Relaxed structures: amorphous SiO2/HfO2 with an oxide layer of 75% Nd and 25% W

Each slab has the added oxide between SiO2 below and HfO2 above. Learned potentials melted, quenched and relaxed it. DFT then relaxed only its middle, for up to 12 steps.

A slab (Hf24Nd6O111Si24W2), relaxed in r2SCAN:
167
Lattice="10.5 0 0 0 10.5 0 0 0 30" pbc="T T F"
O 0.797 4.043 5.444
O 8.543 4.627 5.42
O 10.306 6.548 5.442
O 1.223 1.496 5.452
O 3.434 2.932 5.736
O 5.775 4.204 5.681
O 0.224 9.252 5.78
Si 10.056 5 5.925
Si 1.808 2.898 6.06
Si 1.114 0.074 6.233
Si 7.151 4.893 6.244
O 6.842 6.506 6.276
O 2.092 7.518 6.272
Si 0.482 7.724 6.324
O 2.669 10.062 6.286
Si 4.738 3.371 6.638
O 4.549 8.046 6.582
Si 3.081 8.616 6.92
Si 5.918 7.465 7.213
O 5.706 2.26 7.409
O 0.391 0.531 7.601
O 10.038 4.964 7.556
O 1.788 3.089 7.698
O 7.397 4.171 7.691
O 6.677 8.809 7.695
O 8.363 1.619 7.786
O 4.088 4.281 7.835
O 0.072 7.45 7.9
Si 7.131 2.637 8.176
Si 9.507 0.617 8.408
O 5.611 6.534 8.506
O 2.691 8.867 8.486
O 8.942 9.605 8.513
Si 2.647 4.184 8.57
O 1.87 5.605 8.56
Si 0.286 5.98 8.581
Si 7.537 9.067 9.041
O 7.007 2.783 9.771
O 9.885 1.124 9.859
O 6.821 10.251 9.936
Si 5.804 7.022 10.016
O 7.292 7.771 10.021
Si 3.347 9.009 9.969
O 2.944 3.719 10.079
O 4.193 10.38 10.105
O 10.367 5.901 10.154
O 4.444 7.849 10.318
O 10.04 3.478 10.908
O 5.933 5.788 10.99
O 2.131 8.993 11.024
Si 5.567 10.45 10.997
Si 9.724 1.925 11.215
Si 6.888 2.462 11.344
Si 0.017 4.914 11.457
O 5.638 1.483 11.56
Si 2.886 3.809 11.677
O 8.257 1.772 11.856
O 1.558 4.696 12.075
O 0.279 1.286 12.21
O 2.735 2.309 12.246
O 6.648 3.73 12.293
O 5.558 9.545 12.304
O 4.123 4.543 12.411
Si 5.688 5.019 12.375
Si 1.595 9.015 12.55
O 0.044 8.741 12.655
O 9.776 5.421 12.771
Si 1.61 1.478 13.068
O 2.448 7.857 13.346
O 2.122 10.426 13.32
Nd 8.93 7.45 13.475
O 6.154 5.935 13.59
O 7.885 9.452 14.339
O 1.265 2.225 14.434
Nd 5.186 10.181 14.469
O 4.683 7.648 14.701
Nd 0.91 4.788 14.829
Si 3.042 7.711 14.824
O 10.311 6.937 15.181
O 6.976 1.248 15.472
O 3.949 1.254 15.533
O 7.654 6.542 15.52
W 5.842 6.344 15.568
O 2.495 6.448 15.667
O 9.689 0.658 15.819
O 2.805 8.982 15.807
O 5.249 4.721 15.903
W 8.072 10.294 15.897
Nd 1.825 0.725 16.192
O 9.593 4.622 16.18
O 6.297 9.555 16.472
O 1.593 3.433 16.712
Hf 9.285 6.459 16.825
Nd 5.418 2.476 16.866
O 8.781 8.735 16.881
O 5.649 7.161 17.121
Nd 9.47 2.638 17.309
Hf 2.207 7.659 17.542
O 0.791 8.982 17.572
O 7.371 3.521 17.721
O 8.146 0.647 17.952
O 0.667 6.113 17.996
O 3.416 5.924 18.238
O 4.896 0.556 18.273
O 0.375 0.898 18.297
Hf 5.648 9.145 18.337
Hf 2.3 4.226 18.355
O 7.951 6.079 18.462
O 3.775 8.501 18.459
Hf 9.658 9.569 18.566
O 3.752 2.933 18.674
O 7.58 9.147 19.278
O 0.752 3.499 19.363
Hf 7.501 4.123 19.594
O 8.89 2.564 19.794
O 1.974 7.694 19.81
O 9.674 7.873 19.776
Hf 7.554 0.911 19.937
O 6.2 2.502 19.935
O 5.67 7.751 19.943
Hf 4.301 1.458 19.972
Hf 0.489 6.333 20.05
Hf 3.834 6.859 19.961
Hf 0.501 1.696 20.102
Hf 7.627 7.18 20.09
O 2.367 0.83 20.373
O 9.477 0.148 20.471
O 2.353 5.283 20.507
O 6.124 5.315 20.495
O 5.761 0.035 20.556
O 9.174 5.342 20.558
O 4.1 1.327 22.148
O 7.605 1.328 22.148
O 0.594 1.331 22.153
O 0.603 6.583 22.162
O 4.109 6.582 22.153
O 7.604 6.58 22.157
O 4.104 4.054 22.339
O 7.603 4.053 22.348
O 4.1 9.302 22.347
O 7.603 9.3 22.349
O 0.601 4.057 22.351
O 0.599 9.302 22.354
Hf 2.354 5.173 22.637
Hf 5.854 5.171 22.636
Hf 9.351 5.172 22.643
Hf 2.35 10.419 22.636
Hf 5.852 10.416 22.631
Hf 9.35 10.42 22.637
Hf 0.6 2.584 23.738
Hf 4.102 2.584 23.73
Hf 7.601 2.58 23.734
Hf 0.601 7.836 23.747
Hf 4.103 7.833 23.74
Hf 7.601 7.832 23.744
O 2.349 1.292 24.104
O 5.852 1.288 24.1
O 9.347 1.289 24.111
O 2.36 6.541 24.112
O 5.853 6.538 24.113
O 9.351 6.54 24.119
O 2.355 3.733 24.16
O 5.849 3.73 24.16
O 9.349 3.731 24.168
O 2.351 8.984 24.168
O 5.851 8.982 24.163
O 9.349 8.983 24.172

A slab (Hf24Nd6O111Si24W2), relaxed in r2SCAN:
167
Lattice="10.5 0 0 0 10.5 0 0 0 30" pbc="T T F"
O 4.267 8.167 5.409
O 4.216 2.88 5.537
O 5.078 5.465 5.462
O 3.462 0.288 5.652
O 9.48 2.924 5.849
O 1.594 2.156 5.931
O 6.843 3.628 5.901
O 1.657 8.867 6.048
Si 5.203 6.975 6.088
Si 3.172 1.799 6.208
Si 5.261 3.991 6.162
O 6.788 7.422 6.19
Si 3.259 9.254 6.159
O 10.28 0.239 6.284
O 8.656 5.58 6.371
O 9.494 8.159 6.42
Si 0.085 1.847 6.48
Si 8.335 3.964 6.476
Si 0.212 9.227 6.771
Si 8.275 7.118 6.852
O 4.516 6.729 7.528
O 3.715 9.208 7.729
O 3.427 1.845 7.819
O 4.916 3.97 7.774
O 0.013 2.103 8.082
O 8.313 3.641 8.056
O 0.502 9.185 8.39
O 8.092 7.309 8.472
Si 3.869 7.798 8.527
Si 4.4 2.756 8.748
Si 9.313 2.744 8.95
O 2.362 7.375 8.955
O 5.733 1.923 9.143
O 8.357 1.613 9.549
Si 1.055 8.122 9.45
O 10.37 7.081 9.691
Si 8.768 7.224 9.915
O 3.451 3.119 9.996
O 4.531 7.756 10.034
O 9.959 3.716 10.11
Si 6.896 1.6 10.265
O 1.558 1.078 10.487
O 8.427 5.832 10.632
O 8.313 8.434 10.841
O 1.443 8.923 10.781
O 7.047 0.154 11.013
Si 2.655 2.188 11.079
Si 9.576 4.859 11.206
O 6.809 2.715 11.447
Si 0.973 10.346 11.376
O 9.874 10.332 11.488
Si 4.081 7.587 11.603
O 3.86 1.216 11.683
Si 8.321 9.841 11.653
O 0.333 5.611 11.915
O 2.784 6.667 12.018
O 1.896 3.011 12.178
O 3.948 9.068 12.234
O 8.829 4.151 12.45
O 5.362 6.913 12.404
Si 3.514 0.048 12.734
Si 7.827 2.855 12.715
O 1.819 10.407 12.809
O 8.903 1.714 12.905
Si 1.471 6.229 12.951
O 7.948 9.521 13.194
Nd 0.275 2.923 13.697
O 1.003 7.475 13.896
Si 5.482 6.865 14.007
O 7.036 3.23 14.088
O 1.671 5.033 14.059
O 4.035 0.235 14.228
O 5.926 5.422 14.617
O 6.538 7.919 14.708
Si 7.736 9.095 14.72
O 4.133 7.248 14.815
O 9.26 4.697 14.948
O 1.763 1.511 15.068
Nd 2.319 9.037 15.127
W 7.543 4.569 15.449
O 9.022 8.502 15.455
O 9.729 1.95 15.654
Nd 3.312 5.02 15.7
O 7.072 10.136 15.785
Nd 10.323 6.623 15.998
Nd 5.233 1.132 16.117
W 0.685 1.46 16.524
O 7.695 6.058 16.528
O 4.165 9.486 16.477
O 0.618 10.065 16.532
O 4.084 3.106 16.718
O 7.432 3.339 16.683
O 2.025 6.763 16.683
Hf 5.372 7.886 16.772
O 1.351 3.126 17.076
O 4.599 6.16 17.282
Nd 8.696 9.891 17.655
O 9.662 7.737 18.094
O 9.758 1.499 18.15
O 6.879 8.098 18.196
O 4.354 1.027 18.349
O 7.063 1.275 18.344
O 9.631 4.795 18.261
O 1.793 1.052 18.352
Hf 3.003 2.816 18.425
O 2.315 4.772 18.625
Hf 2.932 6.691 18.603
O 4.347 8.339 18.563
Hf 8.264 2.964 18.717
O 7.062 4.695 18.742
O 1.817 8.407 18.651
Hf 8.283 6.344 18.786
Hf 3.105 9.979 18.971
O 4.545 3.115 19.786
O 9.824 9.933 19.792
Hf 5.79 1.165 19.93
Hf 0.502 4.686 19.9
Hf 0.368 1.213 19.966
O 4.474 6.346 20.016
Hf 0.288 8.163 19.96
Hf 5.779 8.309 20.047
Hf 5.62 4.746 20.09
O 9.729 3.006 20.169
O 1.754 2.89 20.323
O 9.701 6.389 20.257
O 1.72 6.496 20.376
O 6.991 9.94 20.404
O 4.498 10.012 20.393
O 7.049 2.846 20.45
O 7.037 6.608 20.45
O 1.787 10.118 20.508
O 0.621 1.226 22.096
O 5.87 1.222 22.097
O 0.62 4.723 22.098
O 5.868 4.725 22.098
O 0.62 8.225 22.095
O 5.871 8.22 22.095
O 3.148 1.225 22.297
O 8.4 1.221 22.296
O 3.148 4.727 22.296
O 8.398 4.719 22.297
O 3.149 8.225 22.294
O 8.399 8.222 22.294
Hf 2.038 2.975 22.581
Hf 7.287 2.97 22.582
Hf 2.037 6.476 22.581
Hf 7.288 6.471 22.581
Hf 2.038 9.974 22.581
Hf 7.288 9.973 22.581
Hf 4.623 1.223 23.683
Hf 9.876 1.22 23.684
Hf 4.623 4.724 23.684
Hf 9.874 4.719 23.683
Hf 4.625 8.223 23.683
Hf 9.873 8.22 23.682
O 0.671 2.972 24.054
O 3.478 2.977 24.109
O 5.918 2.972 24.053
O 8.73 2.97 24.108
O 0.672 6.474 24.055
O 3.481 6.477 24.108
O 5.922 6.476 24.055
O 8.731 6.471 24.106
O 0.671 9.972 24.054
O 3.48 9.973 24.108
O 5.92 9.976 24.052
O 8.73 9.971 24.108

A slab (Hf24Nd6O111Si24W2), relaxed in r2SCAN:
167
Lattice="10.5 0 0 0 10.5 0 0 0 30" pbc="T T F"
O 6.141 0.869 5.423
O 4.824 8.987 5.544
O 6.362 3.542 5.649
O 5.346 5.989 5.601
O 8.602 1.873 5.71
O 3.577 0.885 6.043
Si 7.016 2.098 6.05
Si 4.957 0.007 6.151
O 0.947 1.643 6.184
O 10.083 3.88 6.173
O 9.335 6.486 6.234
Si 5.143 7.518 6.211
O 1.465 5.712 6.277
Si 9.977 2.309 6.519
Si 5.979 4.816 6.579
Si 10.425 5.354 6.729
O 6.708 7.78 6.691
O 1.809 9.721 6.835
Si 2.174 0.802 6.864
Si 7.979 6.825 7.109
O 3.753 7.246 7.074
O 7.331 5.355 7.298
Si 2.366 6.455 7.428
O 6.782 2.084 7.662
O 5.356 10.391 7.748
O 5.014 4.557 7.86
O 1.222 7.476 7.973
O 9.706 1.882 8.065
Si 1.21 9.049 8.183
O 10.347 5.186 8.344
O 8.545 7.534 8.429
Si 6.513 0.741 8.519
O 2.41 1.189 8.46
O 10.334 9.829 8.458
O 7.905 10.429 8.538
O 2.702 5.34 8.555
Si 9.359 0.531 8.899
Si 4.13 4.897 9.176
O 2.099 9.411 9.495
Si 2.34 0.459 9.902
Si 10.409 5.252 9.931
O 6.028 0.849 10.036
O 4.839 6.116 10.022
Si 9.057 7.132 9.989
O 0.202 6.87 10.16
O 5.077 8.689 10.22
O 3.6 3.866 10.329
O 8.796 5.506 10.312
O 9.27 0.881 10.455
O 0.873 4.137 10.59
O 3.689 0.494 10.776
O 1.264 1.268 10.768
Si 5.112 10.214 10.777
Si 4.513 7.373 11.005
O 2.913 7.522 11.265
O 8.759 8.108 11.273
Si 2.319 3.968 11.395
Si 10.43 0.809 11.599
O 0.262 9.732 11.852
O 5.576 10.185 12.278
O 2.184 5.314 12.36
O 2.679 2.902 12.521
Si 2.056 6.935 12.514
O 5.186 7.255 12.515
Si 9.919 8.508 12.455
O 0.522 7.341 12.76
O 9.982 1.578 12.885
Nd 4.741 1.697 13.156
O 3.224 0.081 13.743
O 9.152 8.935 13.797
Nd 6.895 9.17 13.83
O 2.898 7.23 13.874
O 8.227 6.226 14.003
Si 4.476 6.794 13.98
O 4.59 5.226 14.187
O 6.897 0.893 14.317
O 10.242 4.184 14.465
Nd 2.204 3.946 14.695
Nd 9.004 1.672 14.913
O 3.972 2.514 15.038
W 8.872 5.101 15.149
O 5.167 7.781 15.101
O 1.069 9.372 15.093
W 2.15 0.254 15.153
O 1.196 1.779 15.153
O 7.707 3.736 15.454
O 7.419 8.449 15.977
Nd 5.321 4.02 16.083
Nd 9.704 8.581 16.391
O 9.598 5.99 16.538
O 9.616 0.31 16.601
O 3.091 4.902 16.604
Si 6.084 7.74 16.567
O 3.092 0.064 16.655
O 6.294 6.138 16.797
O 5.498 8.673 17.779
O 5.22 3.804 18.273
O 0.956 9.507 18.304
O 0.93 4.266 18.38
O 8.15 4.273 18.445
O 1.06 6.812 18.386
O 8.224 9.47 18.415
O 8.011 1.493 18.514
O 1.086 1.564 18.489
Hf 2.672 5.446 18.475
O 4.658 1.083 18.555
O 8.166 6.803 18.619
Hf 2.693 0.325 18.666
Hf 9.834 0.324 18.735
O 4.542 6.35 18.721
Hf 6.471 0.12 18.794
Hf 9.825 5.476 18.824
Hf 6.47 5.443 18.894
O 3.055 9.214 19.777
Hf 4.71 2.751 19.939
O 2.979 3.963 19.853
Hf 1.134 8.137 19.94
Hf 1.112 2.946 19.977
Hf 8.115 2.902 20.013
Hf 4.63 7.909 19.97
Hf 8.178 8.188 20.044
O 6.309 9.268 20.215
O 9.854 4.068 20.313
O 9.91 9.327 20.255
O 2.849 1.499 20.41
O 6.393 1.454 20.438
O 9.859 1.555 20.417
O 6.399 4.022 20.398
O 2.777 6.792 20.444
O 9.947 6.782 20.442
O 6.399 6.767 20.473
O 1.129 2.659 22.116
O 4.623 2.662 22.114
O 8.131 2.659 22.113
O 1.128 7.908 22.111
O 4.623 7.911 22.111
O 8.131 7.909 22.109
O 1.132 0.132 22.306
O 4.631 0.136 22.305
O 8.132 0.134 22.307
O 1.133 5.381 22.307
O 4.63 5.385 22.306
O 8.133 5.383 22.301
Hf 2.881 1.253 22.599
Hf 6.382 1.251 22.597
Hf 9.883 1.25 22.599
Hf 2.881 6.502 22.598
Hf 6.383 6.5 22.592
Hf 9.883 6.5 22.594
Hf 1.132 3.915 23.7
Hf 4.631 3.918 23.698
Hf 8.133 3.917 23.694
Hf 1.131 9.164 23.696
Hf 4.63 9.167 23.695
Hf 8.132 9.163 23.694
O 2.88 2.626 24.071
O 6.38 2.626 24.065
O 9.882 2.623 24.069
O 2.884 5.068 24.127
O 6.384 5.066 24.121
O 9.88 5.066 24.123
O 2.879 7.875 24.067
O 6.381 7.874 24.06
O 9.881 7.872 24.064
O 2.882 10.317 24.125
O 6.381 10.315 24.124
O 9.882 10.313 24.126

A slab (Hf24Nd6O111Si24W2), relaxed in r2SCAN:
167
Lattice="10.5 0 0 0 10.5 0 0 0 30" pbc="T T F"
O 1.266 4.502 5.354
O 9.204 5.132 5.53
O 0.423 7.21 5.462
O 2.024 1.841 5.679
O 6.231 4.824 5.718
O 1.295 9.807 5.747
O 7.524 7.031 5.787
Si 0.225 5.643 5.918
O 9.134 9.117 5.902
O 6.347 9.361 5.868
O 3.734 3.728 6.062
Si 7.704 5.474 6.125
Si 2.143 3.384 6.183
Si 0.193 8.676 6.187
Si 7.675 8.526 6.349
O 3.873 10.435 6.271
Si 2.305 0.413 6.412
Si 4.957 4.532 6.747
Si 5.14 9.681 6.944
O 4.251 5.845 7.385
O 0.579 5.734 7.512
O 1.551 3.405 7.724
O 7.866 5.01 7.673
O 4.654 8.32 7.683
O 0.396 8.59 7.778
O 2.048 0.667 7.996
O 5.615 3.677 7.964
O 7.579 8.41 7.974
O 5.914 10.472 8.145
O 7.849 2.363 8.413
Si 7.139 3.821 8.493
Si 4.088 7.032 8.473
Si 1.022 4.642 8.636
O 2.556 7.418 8.823
Si 7.001 9.549 8.968
Si 1.189 8.236 9.127
O 8.276 10.465 9.373
O 2.459 4.77 9.524
Si 2.315 0.452 9.582
O 5.156 6.693 9.603
Si 7.869 1.477 9.787
O 3.895 0.402 9.931
O 10.472 4.772 9.876
O 6.824 4.473 9.971
O 1.593 9.549 9.978
O 0.352 7.331 10.208
O 6.107 9.274 10.294
O 6.389 1.372 10.512
O 1.563 1.553 10.492
O 9.002 2.2 10.634
Si 5.854 5.641 10.635
Si 5.301 0.149 10.716
Si 0.264 5.924 11.04
Si 2.938 4.676 11.08
O 4.476 5.025 11.303
O 6.692 6.404 11.722
O 1.756 5.602 11.809
O 2.904 3.242 11.868
Si 1.699 2.144 12.011
Si 9.45 2.18 12.183
O 0.353 3.056 12.34
O 9.86 5.926 12.35
O 4.882 10.472 12.257
O 9.782 0.704 12.623
O 8.283 2.98 12.944
O 2.096 1.139 13.18
Nd 0.551 9.681 13.578
Nd 7.443 5.728 13.662
Si 5.571 10.412 13.725
O 6.506 1.224 13.82
O 6.502 9.129 13.928
O 6.102 3.777 13.977
Si 7.231 2.625 14.134
Hf 0.621 5.234 14.07
Nd 3.902 2.597 14.44
O 9.141 9.247 14.504
O 2.208 4.145 14.588
O 9.287 4.801 14.63
O 0.912 7.162 14.565
O 4.391 0.135 14.792
Si 7.694 8.891 15.056
O 7.532 7.299 15.351
O 8.048 2.541 15.524
O 1.565 9.443 15.708
O 4.302 4.631 16.02
O 0.553 4.821 16.325
O 5.638 2.394 16.373
O 7.066 4.938 16.408
W 1.267 7.746 16.392
O 2.751 6.651 16.453
O 7.291 9.614 16.456
O 2.89 2.198 16.571
Hf 9.153 4.175 16.569
Hf 2.416 4.239 16.84
Nd 3.557 10.195 16.858
W 5.648 4.017 17.107
O 10.194 7.53 17.09
Nd 7.486 1.157 17.449
O 9.647 2.438 17.372
Nd 7.212 7.224 17.688
O 4.996 8.53 18.036
O 2.134 8.457 18.074
O 8.824 5.319 18.229
O 4.128 3.7 18.334
O 5.381 5.851 18.408
O 5.058 0.681 18.523
O 2.231 5.569 18.519
O 9.203 0.124 18.581
O 1.953 0.486 18.686
O 6.556 3.422 18.724
Hf 3.659 7.102 18.692
Hf 0.07 1.627 18.948
O 1.634 3.053 18.921
Hf 3.46 1.874 19.186
O 7.254 8.501 19.632
O 9.46 2.861 20.002
Hf 5.431 9.725 20.003
Hf 5.33 4.508 20.125
Hf 8.95 4.695 20.119
O 0.081 8.47 20.146
Hf 1.768 9.475 20.145
Hf 2.03 4.562 20.206
O 3.604 8.444 20.223
Hf 8.881 9.545 20.218
O 7.085 0.337 20.62
O 7.102 5.444 20.64
O 0.231 5.466 20.629
O 3.737 5.801 20.55
O 0.233 0.484 20.687
O 3.699 0.465 20.668
O 3.706 3.204 20.666
O 1.915 4.505 22.292
O 5.418 4.497 22.295
O 8.915 4.501 22.292
O 5.416 9.748 22.297
O 1.91 9.752 22.292
O 8.906 9.751 22.295
O 1.915 1.776 22.493
O 5.415 1.772 22.5
O 8.913 1.776 22.496
O 1.913 7.028 22.477
O 5.412 7.022 22.485
O 8.91 7.025 22.482
Hf 0.162 0.661 22.781
Hf 3.663 0.661 22.788
Hf 7.164 0.659 22.788
Hf 0.161 5.911 22.77
Hf 3.661 5.909 22.775
Hf 7.162 5.906 22.775
Hf 1.915 3.247 23.878
Hf 5.417 3.244 23.882
Hf 8.917 3.247 23.88
Hf 1.911 8.492 23.871
Hf 5.413 8.489 23.875
Hf 8.911 8.49 23.874
O 0.164 4.536 24.243
O 3.662 4.535 24.247
O 0.158 9.781 24.246
O 3.658 9.78 24.25
O 0.166 2.095 24.309
O 3.664 2.095 24.314
O 7.166 2.093 24.316
O 7.167 4.534 24.25
O 0.163 7.34 24.297
O 3.659 7.34 24.301
O 7.162 7.338 24.302
O 7.16 9.778 24.255

A slab (Hf24Nd6O111Si24W2), relaxed in r2SCAN:
167
Lattice="10.5 0 0 0 10.5 0 0 0 30" pbc="T T F"
O 4.432 2.27 5.307
O 1.666 3.479 5.423
O 6.175 0.134 5.592
O 7.003 2.709 5.724
O 9.395 3.806 5.651
Si 5.783 1.675 6.034
Si 3.135 2.977 6.04
O 8.606 9.774 5.976
O 6.801 7.912 6.248
O 7.207 5.324 6.267
O 0.163 8.031 6.298
Si 0.353 3.848 6.375
Si 7.929 3.869 6.377
Si 7.053 9.508 6.418
O 0.58 0.2 6.532
O 3.737 4.37 6.605
Si 10.016 9.482 6.715
O 2.503 6.864 6.751
O 2.725 1.775 7.045
O 0.433 5.36 6.992
Si 6.63 6.561 7.154
Si 0.928 6.899 7.205
Si 3.577 5.791 7.351
O 5.041 6.431 7.442
Si 1.262 1.297 7.535
O 0.365 2.667 7.522
O 5.627 1.62 7.668
O 8.175 3.65 7.964
O 6.676 9.743 7.991
O 9.646 9.429 8.283
O 7.392 6.573 8.598
Si 6.426 0.661 8.726
O 2.892 5.455 8.782
O 0.65 7.372 8.76
O 1.536 0.612 8.963
O 7.923 1.244 8.988
Si 8.184 2.824 9.369
Si 10.238 8.492 9.483
O 5.425 0.378 9.935
O 1.783 3.327 10.066
Si 1.993 4.98 10.085
Si 7.528 7.149 10.095
O 6.831 3.183 10.23
O 9.525 3.041 10.256
O 8.943 7.939 10.288
Si 1.494 0.2 10.486
O 0.562 5.529 10.485
O 6.227 8.042 10.527
O 0.698 9.283 10.567
Si 0.486 2.894 11.014
O 7.616 5.918 11.139
O 2.996 0.103 11.183
Si 4.614 0.429 11.302
O 0.659 1.283 11.304
O 2.974 5.273 11.412
Si 6.272 2.914 11.736
O 4.79 2.005 11.782
O 3.821 7.692 11.888
Si 5.374 8.14 11.919
O 5.743 4.403 12.265
O 5.231 9.757 12.263
O 0.715 3.586 12.449
Si 2.867 6.508 12.516
Si 6.832 5.643 12.586
O 7.237 2.113 12.657
Nd 10.1 5.6 12.692
O 1.444 7.238 12.712
O 6.092 7.082 12.924
Nd 3.395 3.536 13.266
O 7.982 5.204 13.544
Nd 1.851 9.331 13.729
O 3.287 5.755 13.882
O 1.371 1.165 14.175
O 9.519 2.751 14.446
Nd 7.247 1.958 14.939
O 4.986 3.215 14.854
O 0.264 5.529 14.863
O 3.707 8.575 14.91
O 2.051 3.534 15.108
W 0.569 2.445 15.188
O 0.421 8.975 15.217
O 8.274 0.039 15.328
O 5.453 0.308 15.335
W 5.028 9.232 15.967
O 6.423 8.135 16.167
Si 9.973 5.334 16.278
O 5.426 5.436 16.282
Nd 2.434 5.535 16.31
O 8.398 5.539 16.321
Hf 9.77 10.054 16.345
Si 5.209 3.828 16.369
O 0.274 1.329 16.636
O 0.031 3.808 16.753
O 6.511 3.002 16.93
O 3.807 3.671 17.244
O 0.332 6.387 17.19
Hf 6.925 6.412 17.393
O 4.293 9.408 17.563
O 9.459 9.132 18.009
O 8.633 1.435 18.398
O 1.859 1.235 18.642
O 2.404 6.397 18.587
O 5.26 6.898 18.65
O 1.806 8.886 18.641
Hf 10.478 2.37 18.72
O 6.751 4.88 18.661
O 8.61 6.812 18.756
O 5.224 1.858 18.909
Hf 0.107 7.677 18.851
Hf 3.321 2.625 19.039
Hf 7.168 2.804 19.071
Hf 3.642 8.031 19.104
O 1.477 3.749 19.231
O 9.136 3.755 19.341
O 6.387 9.493 19.625
Nd 8.536 10.158 20.062
O 3.822 4.246 20.166
Hf 1.671 10.397 20.226
Hf 5.254 0.348 20.312
Hf 2.057 5.344 20.271
Hf 8.525 5.44 20.265
Hf 5.479 5.503 20.277
O 3.584 9.53 20.407
O 0.074 1.375 20.519
O 0.114 6.257 20.46
O 0.098 9.066 20.451
O 7.025 1.434 20.715
O 3.378 1.519 20.76
O 6.931 4.058 20.779
O 7.008 6.724 20.843
O 3.597 6.763 20.778
O 1.781 0.285 22.395
O 5.283 0.289 22.394
O 8.789 0.285 22.395
O 1.78 5.535 22.395
O 5.279 5.538 22.393
O 8.789 5.536 22.395
O 1.781 2.813 22.591
O 5.278 2.816 22.587
O 8.778 2.814 22.593
O 1.777 8.063 22.594
O 5.277 8.065 22.591
O 8.775 8.062 22.593
Hf 0.029 1.7 22.878
Hf 3.529 1.702 22.878
Hf 7.027 1.704 22.879
Hf 0.027 6.95 22.881
Hf 3.526 6.953 22.88
Hf 7.026 6.952 22.881
Hf 1.78 4.287 23.98
Hf 5.278 4.288 23.978
Hf 8.781 4.287 23.979
Hf 1.778 9.538 23.98
Hf 5.278 9.538 23.98
Hf 8.778 9.537 23.98
O 7.03 0.332 24.349
O 7.029 5.581 24.35
O 0.03 0.331 24.352
O 3.528 0.333 24.351
O 0.03 3.141 24.402
O 3.53 3.141 24.404
O 7.026 3.142 24.404
O 0.031 5.582 24.355
O 3.528 5.583 24.352
O 0.026 8.39 24.405
O 3.529 8.393 24.405
O 7.024 8.391 24.407
